Relaxed structures: Pm-3m SrTl(110) on P-3m1 Ni2In3(10-10)

4 cells of SrTl(110) on 4 of Ni2In3(10-10), with [1-11] along [1-21-3]; the film is strained by +2.4% and −2.1% in the plane and −0.2% along its normal. The learned potential PET-MAD placed the film on the substrate, for up to three pairs of terminations. DFT then relaxed up to 6 Å on each side of the interface, with the rest of the substrate held and the rest of the film rigid, and the same atoms of each slab alone.

The interface (48 In, 32 Ni, 20 Sr and 20 Tl atoms), relaxed in r2SCAN+rVV10:
120
Lattice="4.3771 5.2639 0 -8.7541 10.5279 0 0 0 40.96" pbc="T T F"
In -2.185 4.986 6.621
In 2.193 4.986 6.621
In -6.562 10.25 6.621
In -2.185 10.25 6.621
In -0.002 1.887 7.777
In -4.379 7.151 7.777
In -0.002 7.151 7.777
In -4.379 12.415 7.777
Ni 0.003 4.534 7.9
Ni -4.374 9.798 7.9
Ni 0.003 9.798 7.9
Ni -4.374 15.062 7.9
In -2.188 3.366 9.217
In 2.189 3.367 9.217
Ni -2.188 5.997 9.161
Ni 2.189 5.997 9.161
In -6.565 8.63 9.217
In -2.188 8.63 9.217
Ni -6.565 11.26 9.161
Ni -2.188 11.26 9.161
In 0.001 0.034 10.415
In -4.377 5.298 10.415
In 0 5.298 10.415
In -4.377 10.562 10.415
Ni -2.187 4.503 11.697
Ni 2.19 4.503 11.697
In -2.19 7.111 11.705
In 2.187 7.111 11.705
Ni -6.564 9.767 11.697
Ni -2.187 9.767 11.697
In -6.567 12.375 11.705
In -2.19 12.375 11.705
Ni 0 0.744 12.942
In 0 3.402 12.942
Ni -4.377 6.008 12.942
Ni 0 6.008 12.942
In -4.377 8.666 12.942
In 0 8.666 12.942
Ni -4.377 11.272 12.942
In -4.377 13.93 12.942
In -2.189 5.264 14.205
In 2.188 5.264 14.205
In -6.566 10.528 14.205
In -2.189 10.528 14.205
In 0 1.862 15.469
Ni 0 4.52 15.469
In -4.377 7.126 15.469
In 0 7.126 15.469
Ni -4.377 9.784 15.469
Ni 0 9.784 15.469
In -4.377 12.39 15.469
Ni -4.377 15.048 15.469
Ni -2.175 5.983 16.716
Ni 2.188 5.993 16.733
In -6.57 8.687 16.723
Ni -6.579 11.292 16.713
Ni -2.197 11.274 16.708
In -2.182 3.365 16.78
In 2.203 3.386 16.812
In -2.205 8.637 16.777
In -4.374 5.275 17.889
In 0.005 0.086 18.007
In -0.003 5.26 17.98
In -4.394 10.6 17.95
Ni -6.53 9.837 19.21
Ni -2.217 9.827 19.184
In -2.151 12.413 19.247
Ni -2.231 4.451 19.263
Ni 2.188 4.494 19.304
In -2.265 6.991 19.378
In 2.215 7.048 19.419
In -6.519 12.387 19.48
In -0.134 8.668 20.194
Ni -4.5 5.959 20.342
In -4.35 8.713 20.324
Ni 0.022 6.066 20.427
Ni -4.191 11.337 20.443
In -4.254 14.047 20.403
In -0.081 3.499 20.521
Ni 0.041 0.825 20.562
Tl -2.27 10.086 22.197
Sr -6.102 10.462 22.517
Sr 2.299 4.508 22.601
Tl -0.863 5.807 22.826
Sr 1.42 8.426 22.875
Tl -3.614 12.868 23.001
Tl 0.067 1.815 23.12
Sr -4.175 6.906 23.067
Tl -5.996 12.59 25.369
Tl 1.77 6.392 25.622
Sr -1.529 7.598 25.684
Sr -8.288 10.05 25.707
Sr -2.675 11.336 25.663
Sr -0.334 3.725 25.757
Tl -5.028 8.884 25.777
Tl -3.642 4.896 25.853
Tl 0.054 1.628 28.531
Sr 2.243 4.26 28.531
Tl -1.04 5.576 28.531
Sr -4.323 6.892 28.531
Sr 1.149 8.207 28.531
Tl -2.134 9.524 28.531
Sr -5.417 10.839 28.531
Tl -3.228 13.471 28.531
Sr -0.497 3.599 31.318
Sr -1.591 7.547 31.318
Sr -8.157 10.179 31.318
Sr -2.685 11.495 31.318
Tl -3.774 4.916 31.538
Tl 1.697 6.232 31.538
Tl -4.868 8.864 31.538
Tl -5.963 12.812 31.538
Tl 0.051 1.626 34.065
Tl -1.043 5.574 34.065
Tl -2.137 9.522 34.065
Tl -3.231 13.47 34.065
Sr 2.24 4.256 34.353
Sr -4.325 6.888 34.353
Sr 1.146 8.204 34.353
Sr -5.419 10.836 34.353

The strained slab of Pm-3m SrTl(110) alone (20 Sr and 20 Tl atoms), relaxed in r2SCAN+rVV10:
40
Lattice="4.3771 5.2639 0 -8.7541 10.5279 0 0 0 25.6" pbc="T T F"
Sr 2.516 4.331 6.966
Sr -4.048 6.976 6.973
Sr 0.936 8.191 7.009
Sr -5.638 10.805 7.011
Tl -0.038 2.008 7.21
Tl -0.889 5.27 7.213
Tl -2.224 9.906 7.207
Tl -3.078 13.149 7.201
Tl -3.794 4.958 9.832
Tl 1.685 6.234 9.785
Tl -4.875 8.866 9.807
Tl -5.994 12.852 9.81
Sr -1.592 7.578 9.975
Sr -8.161 10.198 9.971
Sr -0.511 3.619 10.092
Sr -2.71 11.518 10.095
Tl 0.06 1.65 12.812
Sr 2.249 4.282 12.812
Tl -1.034 5.598 12.812
Sr -4.317 6.913 12.812
Sr 1.155 8.229 12.812
Tl -2.128 9.546 12.812
Sr -5.411 10.861 12.812
Tl -3.223 13.493 12.812
Sr -0.491 3.621 15.599
Sr -1.585 7.569 15.599
Sr -8.151 10.201 15.599
Sr -2.679 11.517 15.599
Tl -3.768 4.938 15.819
Tl 1.703 6.254 15.819
Tl -4.863 8.886 15.819
Tl -5.957 12.834 15.819
Tl 0.057 1.648 18.346
Tl -1.037 5.596 18.346
Tl -2.131 9.544 18.346
Tl -3.226 13.492 18.346
Sr 2.246 4.278 18.634
Sr -4.319 6.91 18.634
Sr 1.152 8.226 18.634
Sr -5.414 10.858 18.634

The interface (48 In, 32 Ni, 20 Sr and 20 Tl atoms), relaxed in r2SCAN+rVV10:
120
Lattice="4.3771 5.2639 0 -8.7541 10.5279 0 0 0 40.96" pbc="T T F"
In -2.189 6.995 6.725
In 2.188 6.995 6.725
In -6.566 12.258 6.725
In -2.189 12.258 6.725
Ni -2.186 4.425 6.968
Ni 2.191 4.425 6.968
Ni -6.563 9.689 6.968
Ni -2.186 9.689 6.968
In 0.001 3.393 7.836
In -4.376 8.656 7.836
In 0.001 8.656 7.836
In -4.376 13.92 7.836
Ni -0.002 0.707 7.955
Ni -4.379 5.971 7.955
Ni -0.002 5.971 7.955
Ni -4.379 11.235 7.955
In -2.188 5.263 9.311
In 2.189 5.263 9.311
In -6.565 10.527 9.311
In -2.188 10.527 9.311
In -0.001 1.867 10.457
Ni 0.002 4.497 10.537
In -4.378 7.131 10.457
In -0.001 7.131 10.457
Ni -4.375 9.76 10.537
Ni 0.002 9.76 10.537
In -4.378 12.395 10.457
Ni -4.375 15.024 10.537
In -2.188 3.402 11.778
In 2.188 3.402 11.778
Ni -2.188 6.008 11.778
Ni 2.188 6.008 11.778
In -6.566 8.666 11.778
In -2.188 8.666 11.778
Ni -6.566 11.272 11.778
Ni -2.188 11.272 11.778
In 0 0 13.041
In -4.377 5.264 13.041
In 0 5.264 13.041
In -4.377 10.528 13.041
Ni -2.188 4.52 14.305
Ni 2.188 4.52 14.305
In -2.188 7.126 14.305
In 2.188 7.126 14.305
Ni -6.566 9.784 14.305
Ni -2.188 9.784 14.305
In -6.566 12.39 14.305
In -2.189 12.39 14.305
Ni -4.368 6.017 15.545
In -4.377 8.684 15.529
In -4.378 13.949 15.543
Ni -0.007 0.748 15.562
In 0 3.407 15.553
Ni 0.013 6 15.564
In 0.004 8.671 15.552
Ni -4.38 11.291 15.561
In -2.196 5.247 16.811
In -6.566 10.504 16.822
In -2.167 10.517 16.791
In 2.196 5.214 16.865
In -4.379 7.201 18.029
In 0.028 7.153 18.046
Ni -4.342 9.842 18.034
In -4.407 12.467 18.044
In 0.026 1.902 18.067
Ni -0.034 4.534 18.086
Ni 0.01 9.795 18.115
Ni -4.359 15.098 18.13
Ni -2.165 11.349 19.207
Ni -2.21 6.065 19.255
Ni -6.552 11.291 19.297
In -2.157 3.398 19.442
Ni 2.178 6.015 19.353
In -2.177 8.682 19.416
In -6.613 8.686 19.502
In 2.186 3.373 19.629
In -4.411 5.517 20.518
In -4.316 10.683 20.481
In 0.005 0.175 20.636
In -0.053 5.406 20.553
Tl -0.628 2.701 22.427
Tl -2.089 6.038 22.622
Sr 0.317 8.376 22.621
Sr -4.851 7.911 22.657
Tl -2.494 10.394 22.766
Sr -6.319 11.657 22.783
Tl -3.739 13.889 22.817
Sr 2.002 4.989 22.96
Sr -1.079 4.252 25.488
Tl -4.376 5.538 25.637
Sr -2.223 8.192 25.597
Tl -5.536 9.583 25.626
Sr -3.266 12.153 25.604
Sr 0.028 0.377 25.689
Tl 2.258 2.968 25.694
Tl 1.093 6.923 25.699
Tl -0.543 2.305 28.437
Sr 1.646 4.937 28.437
Tl -1.637 6.253 28.437
Sr -4.92 7.569 28.437
Sr 0.551 8.885 28.437
Tl -2.731 10.201 28.437
Sr -6.014 11.517 28.437
Tl -3.826 14.149 28.437
Sr 0 0.328 31.224
Sr -1.094 4.276 31.224
Sr -2.188 8.224 31.224
Sr -3.283 12.172 31.224
Tl 2.194 2.961 31.443
Tl -4.372 5.593 31.443
Tl 1.1 6.909 31.443
Tl -5.466 9.541 31.443
Tl -0.546 2.304 33.971
Tl -1.64 6.252 33.971
Tl -2.735 10.199 33.971
Tl -3.829 14.147 33.971
Sr 1.643 4.933 34.259
Sr -4.923 7.565 34.259
Sr 0.549 8.881 34.259
Sr -6.017 11.513 34.259
